Relaxed structures: P42/nmc HfO2(100) on R3m BaTiO3(11-20)

4 cells of HfO2(100) on 3 of BaTiO3(11-20), with [010] along [2-201]; the film is strained by −2.8% and −4.7% in the plane and +2.8% along its normal. The learned potential PET-MAD placed the film on the substrate, for up to three pairs of terminations. DFT then relaxed up to 6 Å on each side of the interface, with the rest of the substrate held and the rest of the film rigid, and the same atoms of each slab alone.

The strained slab of P42/nmc HfO2(100) alone (44 Hf and 88 O atoms), relaxed in r2SCAN+rVV10:
132
Lattice="-3.9862 5.6645 0 -8.0184 -5.6645 0 0 0 33.6" pbc="T T F"
O -9.977 -0.281 7.205
O -5.968 2.551 7.205
O -6.284 -1.917 7.68
O -2.276 0.915 7.68
O -8.223 -3.28 7.86
O -4.213 -0.448 7.86
Hf -6.246 -4.092 8.001
Hf -2.237 -1.26 8
Hf -8.321 -1.146 8.001
Hf -4.312 1.686 8.001
O -8.151 1.007 8.073
O -4.141 3.839 8.074
Hf -5.299 -1.218 9.349
Hf -1.29 1.614 9.348
O -7.228 -4.95 9.594
O -3.218 -2.118 9.594
O -9.455 -1.784 9.595
O -5.446 1.049 9.595
O -5.469 -3.256 9.81
O -7.273 -0.691 9.81
O -1.46 -0.424 9.81
O -3.264 2.141 9.81
Hf -7.511 1.46 9.899
Hf -3.502 4.293 9.899
O -8.666 -3.595 11.405
O -4.657 -0.763 11.406
O -8.597 0.693 11.508
O -4.588 3.525 11.508
Hf -6.544 -4.157 11.591
Hf -8.482 -1.403 11.591
Hf -2.535 -1.325 11.591
Hf -4.473 1.429 11.591
O -10.604 -0.723 11.667
O -6.595 2.109 11.667
O -6.673 -2.188 11.833
O -2.664 0.644 11.833
O -7.362 -4.796 13.424
O -5.391 -3.401 13.426
O -9.355 -1.964 13.424
O -3.353 -1.964 13.424
Hf -5.489 -1.352 13.424
O -7.385 -0.569 13.426
O -1.382 -0.569 13.426
O -5.346 0.868 13.424
Hf -7.482 1.481 13.424
Hf -1.48 1.481 13.424
O -3.375 2.263 13.426
Hf -3.473 4.313 13.424
Hf -6.518 -4.192 15.257
O -8.656 -3.578 15.257
O -6.616 -2.143 15.258
Hf -8.511 -1.36 15.257
Hf -2.509 -1.36 15.257
O -10.649 -0.746 15.257
O -4.647 -0.746 15.257
O -8.609 0.69 15.258
O -2.607 0.69 15.258
Hf -4.502 1.472 15.257
O -6.64 2.087 15.257
O -4.6 3.522 15.258
O -7.362 -4.796 17.089
O -5.391 -3.401 17.091
O -9.355 -1.964 17.089
O -3.353 -1.964 17.089
Hf -5.489 -1.352 17.089
O -7.385 -0.569 17.091
O -1.382 -0.569 17.091
O -5.346 0.868 17.089
Hf -7.482 1.481 17.089
Hf -1.48 1.481 17.089
O -3.375 2.263 17.091
Hf -3.473 4.313 17.089
Hf -6.518 -4.192 18.922
O -8.656 -3.578 18.922
O -6.616 -2.143 18.922
Hf -8.511 -1.36 18.922
Hf -2.509 -1.36 18.922
O -10.649 -0.746 18.922
O -4.647 -0.746 18.922
O -8.609 0.69 18.922
O -2.607 0.69 18.922
Hf -4.502 1.472 18.922
O -6.64 2.087 18.922
O -4.6 3.522 18.922
O -7.362 -4.796 20.754
O -5.391 -3.401 20.756
O -9.355 -1.964 20.754
O -3.353 -1.964 20.754
Hf -5.489 -1.352 20.754
O -7.385 -0.569 20.756
O -1.382 -0.569 20.756
O -5.346 0.868 20.754
Hf -7.482 1.481 20.754
Hf -1.48 1.481 20.754
O -3.375 2.263 20.756
Hf -3.473 4.313 20.754
Hf -6.489 -4.176 22.495
O -6.64 -2.166 22.526
Hf -8.482 -1.344 22.495
Hf -2.479 -1.344 22.495
O -8.633 0.666 22.526
O -2.631 0.666 22.526
Hf -4.473 1.488 22.495
O -4.624 3.499 22.526
O -8.675 -3.602 22.631
O -10.668 -0.77 22.631
O -4.666 -0.77 22.631
O -6.659 2.063 22.631
O -7.197 -4.678 24.44
O -9.191 -1.846 24.44
O -3.188 -1.846 24.44
O -5.181 0.986 24.44
O -5.206 -3.269 24.469
O -7.199 -0.437 24.469
O -1.196 -0.437 24.469
O -3.189 2.396 24.469
Hf -5.247 -1.178 24.678
Hf -7.24 1.654 24.678
Hf -1.238 1.654 24.678
Hf -3.231 4.486 24.678
Hf -6.229 -3.993 26.069
Hf -8.223 -1.16 26.069
Hf -2.22 -1.16 26.069
Hf -4.213 1.672 26.069
O -8.254 -3.301 26.317
O -10.247 -0.469 26.317
O -4.245 -0.469 26.317
O -6.238 2.363 26.317
O -6.289 -1.915 26.399
O -8.283 0.917 26.399
O -2.28 0.917 26.399
O -4.273 3.75 26.399
